Relaxed structures: amorphous Ga30As6Te64

A learned potential made each cell by melting and quenching, and DFT then relaxed it at 0 K.

A cell of the glass, with its volume free (6 As, 30 Ga and 64 Te atoms), relaxed in r2SCAN+rVV10:
100
Lattice="14.9244 0 0 0 14.9244 0 0 0 14.9244" pbc="T T T"
Te 13.195 3.273 0.062
Te 10.373 7.987 0.093
Te 14.028 13.96 0.071
Ga 0.212 1.375 0.204
Ga 4.823 7.084 0.178
Te 2.283 4.574 0.328
Te 6.034 4.794 0.457
Te 8.835 11.949 0.479
Te 14.724 7.708 0.663
Ga 14.794 5.089 1.163
Te 10.78 0.025 1.355
Ga 8.437 1.417 1.546
Te 1.464 10.948 1.484
As 3.923 1.84 1.654
Ga 12.383 8.381 1.664
As 3.664 14.335 1.74
As 5.96 13.4 1.901
Te 9.326 3.782 2.032
Ga 3.987 10.322 2.033
Ga 11.596 2.523 2.098
Te 12.346 10.958 2.371
Te 1.433 1.906 2.483
Te 3.937 7.737 2.645
Ga 1.333 7.576 2.88
Te 7.037 0.298 3.543
Ga 14.709 11.25 3.513
Te 0.515 5.228 3.806
Te 8.461 9.977 3.774
Ga 4.964 2.044 3.873
Te 11.639 7.191 3.937
Te 5.113 11.804 3.853
Te 10.463 14.034 4.222
Te 12.93 2.61 4.296
Ga 10.935 9.774 4.308
Te 5.676 4.486 4.452
Te 0.06 13.446 4.774
Te 0.646 9.108 4.963
Ga 13.942 6.972 5.172
Ga 11.069 1.356 5.569
Ga 12.584 13.272 5.628
Te 3.455 0.86 5.656
Ga 7.672 8.657 5.828
Te 5.061 8.921 6.009
Te 8.794 2.446 6.093
Te 8.785 6.153 6.111
Te 11.824 10.866 6.541
Te 8.224 13.436 6.924
Ga 5.248 4.338 6.987
Te 14.818 1.25 7.26
Te 1.341 4.125 7.424
Te 13.167 5.643 7.423
Te 12.277 0.126 7.672
Te 3.402 6.114 7.683
Te 4.928 1.768 7.792
Te 10.82 7.245 7.774
Te 5.658 12.899 7.782
Ga 9.682 11.557 8.001
Ga 5.675 10.204 8.179
Te 2.045 12.514 8.223
Te 8.225 9.414 8.349
Ga 8.876 2.996 8.612
Te 7.249 5.291 8.558
Ga 1.009 14.716 9.184
Te 13.749 9.799 9.516
Te 11.2 3.494 9.717
Ga 1.98 3.879 9.991
Ga 14.094 5.928 10.051
Te 7.735 1.325 10.236
Te 3.014 1.398 10.214
Te 0.831 7.921 10.155
Te 4.418 9.492 10.281
Te 10.89 12.223 10.251
Ga 3.171 11.726 10.416
As 3.501 5.814 10.528
Te 5.175 13.6 10.69
As 10.089 5.57 10.824
Te 5.574 4.173 10.957
Te 14.193 14.359 11.063
Te 14.705 3.705 11.281
Ga 14.257 11.804 11.349
Te 9.702 9.949 11.474
Ga 12.209 9.066 11.564
Te 12.329 6.489 11.974
Te 7.109 12.163 11.951
Te 7.105 7.906 12.42
Te 1.593 10.931 12.423
Ga 8.818 1.942 12.509
Ga 6.887 5.368 13.041
Te 10.709 0.229 13.151
Te 9.387 4.436 13.175
Te 2.21 1.661 13.287
Te 2.758 6.676 13.475
Te 13.026 10.663 13.508
Ga 8.438 13.775 13.589
Ga 10.385 10.418 14.049
Te 3.439 14.112 13.97
Te 6.965 1.008 14.281
Ga 1.237 12.679 14.402
Te 4.778 10.643 14.499
As 6.615 8.782 14.846

A cell of the glass, with its volume free (6 As, 30 Ga and 64 Te atoms), relaxed in r2SCAN+rVV10:
100
Lattice="14.8752 0 0 0 14.8752 0 0 0 14.8752" pbc="T T T"
Ga 8.727 3.951 0.523
Te 1.453 6.971 0.514
Te 7.12 11.182 0.499
Ga 4.811 12.507 0.527
Te 3.977 2.043 0.766
Te 13.2 6.731 1.096
Ga 8.486 13.266 1.456
Te 11.074 13.484 1.491
Ga 14.625 2.499 1.932
Te 9.239 6.08 1.916
Te 11.912 2.611 1.979
Te 0.652 0.012 2.051
Te 8.104 2.077 2.324
Ga 4.763 7.623 2.329
Te 10.657 9.153 2.462
Ga 11.704 5.221 2.607
Ga 5.56 2.791 2.728
Te 6.74 9.441 2.881
Te 3.634 12.497 2.903
Ga 11.528 11.48 3.052
Te 14.135 11.551 3.394
Te 2.66 8.856 3.484
Ga 2.834 0.071 3.679
Te 5.384 5.328 3.701
Te 0.926 3.704 3.916
Te 7.767 13.424 3.979
Ga 8.02 5.4 4.211
Ga 5.824 11.619 4.179
Ga 14.255 14.071 4.247
Te 0.096 7.412 4.377
As 12.086 0.291 4.756
Te 4.69 1.47 4.808
Ga 10.691 7.941 4.83
Te 9.03 3.054 4.878
Te 12.332 5.872 5.038
Ga 14.171 9.797 5.33
Te 10.13 11.644 5.349
Ga 0.674 2.07 5.918
Te 8.395 7.306 5.92
Ga 3.466 9.27 5.987
Te 1.356 14.377 5.963
Te 12.958 2.01 6.626
Te 11.852 9.556 6.594
Te 5.298 10.998 6.593
Te 11.797 13.433 6.718
Ga 1.025 7.461 7.029
Te 1.12 10.187 7.142
Te 5.799 3.591 7.26
Te 3.548 6.995 7.269
Te 8.204 14.816 7.334
Te 2.101 3.265 7.804
Te 10.02 3.907 7.769
Te 13.936 6.371 8.256
Ga 6.155 1.298 8.444
Te 8.393 12.273 8.699
Te 4.338 14.382 8.718
Ga 9.442 1.626 8.922
As 7.628 4.591 8.859
Ga 13.216 0.982 9.117
As 6.505 8.612 9.23
Ga 0.432 4.532 9.415
Ga 2.555 1.237 9.457
Te 9.077 9.066 9.536
Te 0.444 14.444 9.797
Te 12.839 11.381 9.866
Ga 10.521 12.568 10.187
Te 11.043 0.318 10.498
Te 7.483 2.502 10.538
Te 5.653 6.516 10.634
Te 5.356 10.635 10.631
Te 13.481 3.069 10.664
Te 1.826 11.251 10.696
Te 2.09 8.476 11.157
Te 1.628 5.332 11.617
Te 3.4 2.307 11.711
Te 10.034 5.455 11.699
Te 13.846 6.46 12.068
Ga 9.375 9.411 12.112
As 0.173 1.033 12.196
As 4.207 14.676 12.179
Ga 7.541 6.043 12.45
Ga 12.868 11.996 12.389
Te 6.735 12.459 12.394
Ga 4.705 8.726 12.516
Te 10.211 11.841 12.81
Te 11.057 7.601 13.139
Ga 1.636 11.662 13.21
Ga 0.508 8.274 13.295
Te 13.19 14.435 13.457
Te 7.386 8.4 13.558
Te 1.988 14.231 13.658
Te 6.654 4.139 13.938
Te 11.078 3.378 14.094
Ga 13.382 4.902 14.194
Te 14.279 10.552 14.154
Te 7.813 0.058 14.284
Te 0.46 3.192 14.4
Te 3.551 10.405 14.474
As 5.19 14.866 14.505
Te 4.169 6.764 14.723

A cell of the glass, with its volume free (6 As, 30 Ga and 64 Te atoms), relaxed in r2SCAN+rVV10:
100
Lattice="14.8786 0 0 0 14.8786 0 0 0 14.8786" pbc="T T T"
Te 0.296 14.099 0.215
Ga 3.632 6.48 0.378
Te 10.094 12.801 0.648
Te 4.032 9.028 0.721
Ga 9.264 5.755 0.836
Ga 0.551 11.561 0.929
As 2.686 0.001 1.194
Te 8.378 8.05 1.626
Te 13.236 10.164 1.554
Te 11.678 0.608 1.752
Te 7.268 1.057 1.819
Te 6.001 11.924 2.031
Ga 13.218 6.253 2.114
Te 0.704 7.414 2.393
Ga 8.016 13.49 2.372
Te 3.232 5.17 2.612
Te 14.067 3.801 2.731
Te 5.915 4.515 2.722
Ga 11.708 11.92 2.653
Te 9.462 4.151 3.045
Ga 11.691 2.765 3.19
Te 1.973 11.37 3.165
Te 1.898 0.954 3.493
As 5.665 2.102 3.644
Ga -0.001 9.605 3.609
Te 11.887 7.572 3.987
Te 12.98 13.759 4.047
Te 6.378 10.264 4.167
Ga 0.773 13.546 4.172
Te 10.214 10.551 4.473
Te 9.174 13.288 4.797
Ga 10.263 5.811 4.908
Te 0.038 4.836 5.286
Te 8.022 7.055 5.447
Te 4.931 13.935 5.421
Te 11.567 1.816 5.626
Te 7.278 2.421 5.821
Ga 6.925 12.242 5.818
Te 4.494 6.04 6.118
Te 14.266 9.438 6.164
Te 3.839 9.902 6.517
Ga 6.772 4.981 6.666
Ga 11.793 10.323 6.741
Ga 13.432 3.371 6.808
Te 1.101 13.628 6.823
Te 2.932 2.516 6.888
Ga 5.188 1.221 7.008
Te 10.854 4.242 6.994
Ga 3.474 12.435 7.122
Te 1.328 6.36 7.808
Ga 14.735 11.508 7.82
Ga 8.491 7.458 8.03
Te 11.084 7.968 8.082
As 3.529 4.84 8.188
Te 8.195 11.858 8.206
Te 12.28 12.258 8.343
Te 9.76 0.504 8.428
Ga 2.734 8.723 8.539
Te 14.062 2.075 8.913
As 5.914 0.154 9.148
Te 7.642 5.262 9.108
Te 6.99 9.471 9.096
Te 4.217 13.055 9.6
Te 1.303 10.529 9.772
Ga 8.104 14.195 9.947
Ga 11.811 1.288 9.973
As 14.707 7.506 10.089
Te 2.413 0.9 10.35
Te 4.088 7.592 10.503
Te 5.557 2.181 10.738
Te 13.161 5.407 10.66
Ga 11.391 7.346 10.706
Te 0.444 13.947 10.913
Te 2.139 3.809 11.105
Te 10.399 3.226 11.218
Ga 1.82 6.68 11.313
Ga 8.545 9.397 11.289
Te 10.371 11.336 11.646
Te 9.156 6.993 11.921
Te 12.15 14.581 12.034
Te 13.234 8.455 12.265
Ga 4.027 0.872 12.501
Te 13.322 11.223 12.516
Te 7.83 14.281 12.501
Ga 9.935 0.888 12.567
Ga 1.714 13.033 13.008
Te 7.164 10.471 13.339
Ga 11.886 3.755 13.438
Te 4.262 13.331 13.377
Ga 1.202 3.659 13.474
Te 5.719 6.118 13.536
Te 1.216 10.474 13.512
Te 1.311 6.271 13.893
Te 13.982 2.419 14.112
As 9.703 10.46 14.103
Te 7.739 4.239 14.173
Te 3.255 2.261 14.658
Te 11.713 6.138 14.723
Te 10.121 2.215 14.829
Ga 6.426 8.361 14.844

A cell of the glass, with its volume free (6 As, 30 Ga and 64 Te atoms), relaxed in r2SCAN+rVV10:
100
Lattice="14.9209 0 0 0 14.9209 0 0 0 14.9209" pbc="T T T"
Te 3.245 8.982 0.219
Ga 5.746 8.339 0.478
Te 2.684 2.769 0.552
Ga 13.779 12.543 0.905
Te 13.99 7.606 0.988
Ga 9.098 14.413 0.963
Ga 10.066 2.64 1.085
Ga 3.239 5.286 1.29
Te 5.855 5.88 1.487
Ga 11.942 5.997 1.529
Te 9.743 7.393 1.531
Te 11.557 11.117 1.529
Ga 5.676 12.327 1.692
Te 0.185 2.556 1.827
Te 3.133 12.087 1.797
Te 4.801 1.052 1.854
Te 7.14 10.079 2
Te 11.208 0.551 2.051
Te 8.564 3.907 2.84
Te 7.127 14.153 2.839
Te 1.915 6.192 3.352
Te 14.677 13.057 3.454
Ga 0.56 0.669 3.665
Te 12.428 4.726 3.747
Ga 0.086 4.388 3.856
Ga 5.514 6.568 4.064
Ga 2.505 13.06 4.064
Te 3.275 0.771 4.185
Te 4.266 8.863 4.227
Te 10.213 13.291 4.765
Te 4.043 4.576 4.903
Te 10.983 9.007 4.85
Te 8.789 2.237 4.974
Te 0.367 9.142 5.042
Te 7.847 6.884 5.223
Ga 9.634 10.98 5.793
Te 14.174 1.095 5.852
Te 6.996 11.061 5.854
Ga 13.049 9.942 6.057
Te 0.683 3.419 6.248
Te 3.05 12.252 6.447
Te 6.061 3.206 6.592
Te 10.111 3.962 6.794
Te 4.26 8.483 6.939
Te 13.692 12.365 6.901
Ga 6.917 8.664 6.951
Ga 11.256 13.355 7.122
Ga 7.807 5.134 7.226
Te 12.299 6.224 7.506
Ga 0.622 8.651 7.591
As 2.847 14.591 7.651
Te 7.179 14.862 7.742
Te 1.751 6.3 7.751
Ga 7.554 12.343 8.126
Te 11.224 0.739 8.218
Te 12.989 8.747 8.517
Te 9.997 11.389 8.473
Te 4.254 3.576 8.85
Ga 4.915 14.332 8.945
Te 1.644 10.52 9.134
Te 8.27 8.38 9.152
As 1.139 13.806 9.276
As 7.3 5.969 9.537
Te 0.167 1.249 9.803
Te 13.006 4.843 9.83
Te 5.537 11.795 9.797
Te 8.427 2.456 10.004
Ga 0.53 5.742 9.972
Ga 12.776 0.036 10.149
As 9.402 4.918 10.411
Te 4.211 7.835 10.541
Te 12.914 12.385 10.641
Ga 5.919 2.91 10.736
Te 2.043 4.028 11.336
Te 4.822 0.601 11.413
As 2.279 9.413 11.398
Te 0.052 7.921 11.515
Te 8.984 13.496 11.479
Te 2.195 13.178 11.645
Ga 6.41 13.451 11.726
Ga 9.374 1.065 12.156
Te 11.924 1.46 12.2
Ga 3.79 5.889 12.188
Te 11.334 8.729 12.495
Ga 14.662 12.889 12.482
Te 5.794 4.353 12.942
Te 14.611 4.095 13.112
Te 8.998 4.956 13.074
Te 7.212 8.619 13.125
Ga 0.27 6.56 13.784
Ga 9.51 7.538 13.894
Te 5.574 12.229 13.896
Te 0.03 10.809 14.139
As 2.674 6.615 14.241
Te 9.957 12.381 14.213
Te 13.796 14.653 14.257
Te 8.095 1.485 14.42
Ga 7.739 10.845 14.433
Te 11.665 4.222 14.5
Ga 12.651 9.517 14.573

A cell of the glass, with its volume free (6 As, 30 Ga and 64 Te atoms), relaxed in r2SCAN+rVV10:
100
Lattice="14.9004 0 0 0 14.9004 0 0 0 14.9004" pbc="T T T"
Te 0.925 8.102 0.131
Te 8.929 10.48 0.275
Te 1.085 3.755 0.487
Ga 3.785 14.439 0.629
Te 1.507 13.169 0.651
Te 9.589 14.659 1.1
Ga 5.526 3.174 1.24
Te 5.868 12.787 1.325
Te 13.533 1.173 1.361
Te 4.558 5.771 1.429
Ga 10.438 6.734 1.924
Te 3.926 9.512 1.851
Te 8.021 3.146 1.992
Te 11.975 8.774 2.202
Te 3.864 1.505 2.305
Te 11.664 4.384 2.256
Ga 11.789 14.576 2.582
Ga 7.681 13.932 2.842
Te 14.447 5.333 3.077
Ga 0.787 13.413 3.079
Te 13.078 12.236 3.159
Ga 4.598 11.556 3.25
Te 0.246 1.07 3.617
Te 8.398 7.215 3.573
Te 2.53 5.654 3.685
Te 8.947 11.642 3.707
Ga 2.776 8.272 3.759
Ga 7.753 4.648 4.03
Ga 13.373 7.578 4.042
Ga 11.289 3.26 4.594
Te 0.478 9.329 4.588
Te 2.703 12.668 4.816
Te 11.022 0.584 4.94
Te 6.732 0.209 5.017
Te 6.581 10.725 4.981
Te 5.493 4.377 5.209
Ga 13.541 0.841 5.78
Ga 9.748 6.706 5.838
Te 12.524 12.122 5.939
Ga 4.096 14.744 5.884
Te 4.233 8.753 5.999
Te 13.445 3.497 6.139
Te 9.366 4.101 6.119
As 10.136 11.002 6.057
Te 2.609 2.102 6.168
Te 12.163 7.405 6.413
Ga 6.83 12.949 6.631
Ga 5.446 6.469 6.687
Te 1.431 5.996 6.894
Ga 1.659 8.624 6.907
Te 7.755 7.622 7.492
Te 14.587 14.273 7.647
Te 9.079 12.537 7.886
Te 6.642 2.624 8.063
Te 4.768 13.516 8.066
Ga 4.071 2.84 8.29
Ga 1.119 1.37 8.389
As 12.09 3.367 8.479
Te 3.659 5.6 8.544
Te 1.652 10.515 8.632
Te 10.851 1.088 8.823
Te 12.715 10.044 9.265
Te 14.572 3.459 9.477
Ga 8.368 6.858 9.974
Te 3.018 1.346 10.13
Te 10.875 6.037 10.14
Te 6.954 0.842 10.162
Te 6.615 5.047 10.804
Te 0.37 6.993 10.825
Ga 11.262 8.621 10.839
Ga 1.843 9.111 10.777
Te 5.334 11.183 10.756
Te 8.668 9.339 10.896
Te 4.493 8.374 10.979
As 13.004 11.967 11.067
Te 0.642 12.839 11.198
Ga 10.901 0.702 11.426
Ga 7.482 2.685 11.9
Te 9.366 13.476 11.855
Ga 14.302 2.802 12.061
Te 3.26 5.682 12.223
Te 13.195 0.546 12.579
Ga 10.797 5.095 12.64
Te 1.737 10.789 12.834
Te 4.233 14.215 12.903
Te 1.79 2.474 13.032
Te 9.825 2.657 12.998
As 13.569 10.699 13.146
As 4.351 11.652 13.063
Ga 14.248 7.131 13.212
As 5.636 5.49 13.365
Te 11.972 8.626 13.365
Ga 8.292 8.746 13.418
Te 5.459 2.575 13.578
Te 5.649 8.327 13.594
Te 13.171 4.731 13.678
Ga 10.068 12.605 14.188
Te 9.119 6.355 14.385
Ga 2.347 5.929 14.717
Te 12.666 12.559 14.697

A cell of the glass, with its volume free (6 As, 30 Ga and 64 Te atoms), relaxed in r2SCAN+rVV10:
100
Lattice="14.8768 0 0 0 14.8768 0 0 0 14.8768" pbc="T T T"
Te 2.5 2.819 0.052
Te 10.334 6.152 0.272
Te 1.353 8.675 0.37
Te 14.018 0.389 0.567
Ga 7.607 2.946 0.657
Te 6.16 5.081 0.833
Ga 0.096 2.962 0.93
Te 3.161 13.675 1.193
Te 2.755 6.334 1.269
Te 6.929 0.609 1.518
Ga 9.385 14.609 1.61
Ga 10.139 8.275 1.823
Ga 1.146 12.151 1.847
Te 5.387 9.252 1.881
Te 12.512 9.254 1.922
Te 9.946 3.692 2.029
Te 13.553 6.614 2.577
Te 9.77 12.086 2.62
Te 14.355 13.918 3.069
Te 10.947 1.138 3.195
Te 5.851 11.71 3.182
Ga 3.414 7.888 3.298
Te 14.445 3.615 3.405
Ga 5.988 4.912 3.383
Te 1.769 10.318 3.648
Te 4.044 3.084 3.712
Te 8.584 8.378 3.914
Ga 12.15 12.556 3.892
Te 8.366 4.013 4.399
Ga 1.792 4.427 4.501
Ga 3.637 11.909 4.629
Ga 9.735 6.31 5.03
Te 12.321 6.35 5.047
Te 5.336 6.883 5.023
Te 12.803 10.094 5.006
Ga 8.851 12.755 5.017
Te 6.758 14.297 5.02
Te 1.425 7.005 5.122
Te 2.506 14.219 5.246
Te 11.003 14.275 5.702
As 4.476 2.4 6.304
Te 8.58 10.508 6.553
Ga 3.347 6.265 6.739
Te 14.218 1.24 6.871
As 14.277 12.843 7.045
Te 2.332 3.767 7.118
Ga 11.185 10.638 7.131
Te 4.29 11.103 7.091
Ga 6.009 13.212 7.231
Te 6.334 4.046 7.303
Te 14.719 10.204 7.255
Te 11.823 2.571 7.436
Te 9.739 6.069 7.613
Ga 2.737 13.241 7.693
Te 11.914 12.93 8.262
Ga 12.072 5.089 8.42
Te 14.555 5.907 8.64
Te 4.577 14.859 8.735
Te 12.2 8.839 8.794
Te 8.036 12.456 8.803
Te 7.947 2.018 8.89
Te 3.883 7.375 8.966
As 0.699 13.2 9.089
As 0.638 0.829 9.204
Ga 5.187 5.223 9.566
As 7.414 8.348 9.755
Ga 11.695 2.05 10.066
Te 9.811 0.226 10.285
Ga 5.843 13.2 10.413
Te 9.93 8.288 10.642
As 0.27 4.395 10.751
Te 11.009 4.49 10.817
Te 4.432 11.07 10.8
Te 4.207 3.259 10.943
Te 7.291 5.984 10.86
Te 1.015 10.001 11.001
Te 13.753 0.95 11.14
Ga 6.532 2.211 11.149
Ga 13.265 9.714 11.104
Ga 6.372 9.482 11.745
Te 11.973 11.749 12.015
Te 2.051 14.503 11.997
Te 2.006 5.791 12.081
Ga 13.249 5.001 12.158
Ga 9.961 10.228 12.458
Te 6.352 14.756 12.466
Ga 8.936 0.538 12.737
Ga 0.765 7.923 12.75
Ga 1.427 12.065 12.743
Te 13.012 7.628 12.839
Te 8.412 3.108 12.996
Te 4.928 7.722 13.012
Te 7.716 11.303 13.152
Te 3.949 11.911 13.683
Te 10.559 14.197 14.229
Te 12.868 3.526 14.312
Te 8.825 8.542 14.376
Ga 1.722 0.384 14.508
Ga 3.885 9.435 14.626
Te 14.629 11.43 14.639
